Relaxed crystal structures

CsKHfO3 (Pnma), relaxed in r2SCAN:
{"group": "Pbnm", "cell": {"a": 11.177, "b": 7.056, "c": 5.938}, "sites": [["Cs", "4c", 0.144, 0.6126, 0.25], ["K", "4c", 0.803, 0.6601, 0.25], ["Hf", "4c", 0.9902, 0.0834, 0.25], ["O", "8d", 0.1151, 0.0476, -0.0038], ["O", "4c", 0.936, 0.3392, 0.25]]}

CsRbHfO3 (C2/c), relaxed in r2SCAN:
{"group": "C2/c", "cell": {"a": 6.67, "b": 12.978, "c": 5.917, "beta": 95.64}, "sites": [["Cs", "4e", 0, 0.2489, 0.25], ["Rb", "4e", 0, 0.9127, 0.25], ["Hf", "4e", 0, 0.5485, 0.25], ["O", "4e", 0, 0.6965, 0.25], ["O", "8f", 0.1941, 0.4824, 0.4985]]}

CsRbHfO3 (P21/m), relaxed in r2SCAN:
{"group": "P2_1/m", "cell": {"a": 6.578, "b": 5.881, "c": 6.836, "beta": 111.9}, "sites": [["Cs", "2e", 0.2046, 0.25, 0.0137], ["Rb", "2e", 0.5308, 0.25, 0.6846], ["Hf", "2e", 0.9245, 0.25, 0.4098], ["O", "2e", 0.7016, 0.25, 0.1342], ["O", "4f", 0.1486, 0.0004, 0.4119]]}

Cs3RbHf2O6 (Ama2), relaxed in r2SCAN:
{"group": "Ama2", "cell": {"a": 11.778, "b": 11.22, "c": 7.624}, "sites": [["Rb", "4b", 0.25, 0.1775, 0.65], ["Cs", "4b", 0.25, 0.8529, 0.6313], ["Cs", "8c", 0.0116, 0.164, 0.3529], ["Hf", "4b", 0.25, 0.0095, 0.0784], ["Hf", "4a", 0, 0, 0.9138], ["O", "4b", 0.25, 0.0271, 0.3277], ["O", "4a", 0, 0, 0.664], ["O", "8c", 0.1259, 0.1225, 0.9826], ["O", "8c", 0.125, 0.8866, 0.0079]]}

Cs3TlHf2O6 (Ama2), relaxed in r2SCAN:
{"group": "Ama2", "cell": {"a": 11.844, "b": 11.061, "c": 7.747}, "sites": [["Tl", "4b", 0.25, 0.2066, 0.605], ["Cs", "4b", 0.25, 0.8723, 0.6323], ["Cs", "8c", 0.0038, 0.1649, 0.3532], ["Hf", "4b", 0.25, 0.023, 0.0801], ["Hf", "4a", 0, 0, 0.9195], ["O", "4b", 0.25, 0.0434, 0.3257], ["O", "4a", 0, 0, 0.675], ["O", "8c", 0.1198, 0.127, 0.9971], ["O", "8c", 0.1301, 0.8884, 0.0077]]}

Cs3KHf2O6 (Ama2), relaxed in r2SCAN:
{"group": "Ama2", "cell": {"a": 11.801, "b": 11.175, "c": 7.506}, "sites": [["K", "4b", 0.25, 0.1873, 0.65], ["Cs", "4b", 0.25, 0.8613, 0.6231], ["Cs", "8c", 0.0165, 0.1654, 0.3523], ["Hf", "4b", 0.25, 0.0151, 0.0752], ["Hf", "4a", 0, 0, 0.9105], ["O", "4b", 0.25, 0.0425, 0.3269], ["O", "4a", 0, 0, 0.6574], ["O", "8c", 0.1267, 0.125, 0.97], ["O", "8c", 0.1251, 0.8891, 0.0125]]}

Cs3NaHf2O6 (Ima2), relaxed in r2SCAN:
{"group": "Ima2", "cell": {"a": 11.803, "b": 10.883, "c": 7.786}, "sites": [["Na", "4b", 0.25, 0.2103, 0.535], ["Cs", "4b", 0.25, 0.8704, 0.7023], ["Cs", "8c", -0.0057, 0.1654, 0.4098], ["Hf", "4b", 0.25, 0.0085, 0.1418], ["Hf", "4a", 0, 0, 0.979], ["O", "4b", 0.25, 0.0293, 0.3869], ["O", "4a", 0, 0, 0.7353], ["O", "8c", 0.1259, 0.127, 0.0534], ["O", "8c", 0.1254, 0.8842, 0.0692]]}

Cs3KHf2O6 (P21/m), relaxed in r2SCAN:
{"group": "P2_1/m", "cell": {"a": 6.614, "b": 5.89, "c": 13.741, "beta": 111.84}, "sites": [["K", "2e", 0.5316, 0.25, 0.0869], ["Cs", "2e", 0.2066, 0.25, 0.7609], ["Cs", "2e", 0.5255, 0.25, 0.5933], ["Cs", "2e", 0.1983, 0.25, 0.252], ["Hf", "2e", 0.9285, 0.25, 0.9564], ["Hf", "2e", 0.9215, 0.25, 0.4541], ["O", "2e", 0.7184, 0.25, 0.8177], ["O", "2e", 0.6865, 0.25, 0.3201], ["O", "4f", 0.1604, 0.0024, 0.9624], ["O", "4f", 0.1299, -0.0029, 0.4474]]}

Cs3KHf2O6 (P63/mcm), relaxed in r2SCAN:
{"group": "P6_3/mcm", "cell": {"a": 5.996, "c": 13.657}, "sites": [["K", "2b", 0, 0, 0], ["Hf", "4d", "1/3", "2/3", 0], ["Cs", "6g", 0.6751, 0, 0.25], ["O", "12k", 0.4047, 0, 0.084]]}

Cs3KHf2O6 (Pmc21), relaxed in r2SCAN:
{"group": "Pmc2_1", "cell": {"a": 5.906, "b": 11.245, "c": 7.465}, "sites": [["K", "2a", 0, 0.0651, 0.655], ["Cs", "2a", 0, 0.3931, 0.638], ["Cs", "2b", 0.5, 0.0989, 0.3723], ["Cs", "2b", 0.5, 0.4303, 0.347], ["Hf", "2a", 0, 0.2364, 0.0835], ["Hf", "2b", 0.5, 0.2455, 0.9173], ["O", "2a", 0, 0.2089, 0.3362], ["O", "2b", 0.5, 0.2757, 0.6669], ["O", "4c", 0.2506, 0.3578, 0.0201], ["O", "4c", 0.2454, 0.1238, 0.9754]]}

Cs3KHf2O6 (P-1), relaxed in r2SCAN:
{"group": "P-1", "cell": {"a": 6.595, "b": 6.885, "c": 11.788, "alpha": 89.86, "beta": 89.2, "gamma": 67.74}, "sites": [["Cs", "2i", 0.021, 0.2909, 0.1148], ["Cs", "2i", 0.2659, 0.0119, 0.3829], ["Cs", "2i", 0.3261, 0.0219, 0.8616], ["K", "2i", 0.0409, 0.3398, 0.6354], ["Hf", "2i", 0.4123, 0.5773, 0.1267], ["Hf", "2i", 0.4376, 0.5994, 0.6239], ["O", "2i", 0.1635, 0.8332, 0.1296], ["O", "2i", 0.2329, 0.8855, 0.6246], ["O", "2i", 0.3243, 0.4483, 0.4994], ["O", "2i", 0.3434, 0.3971, 0.2522], ["O", "2i", 0.3696, 0.4177, 0.7478], ["O", "2i", 0.3807, 0.3839, 0.0003]]}
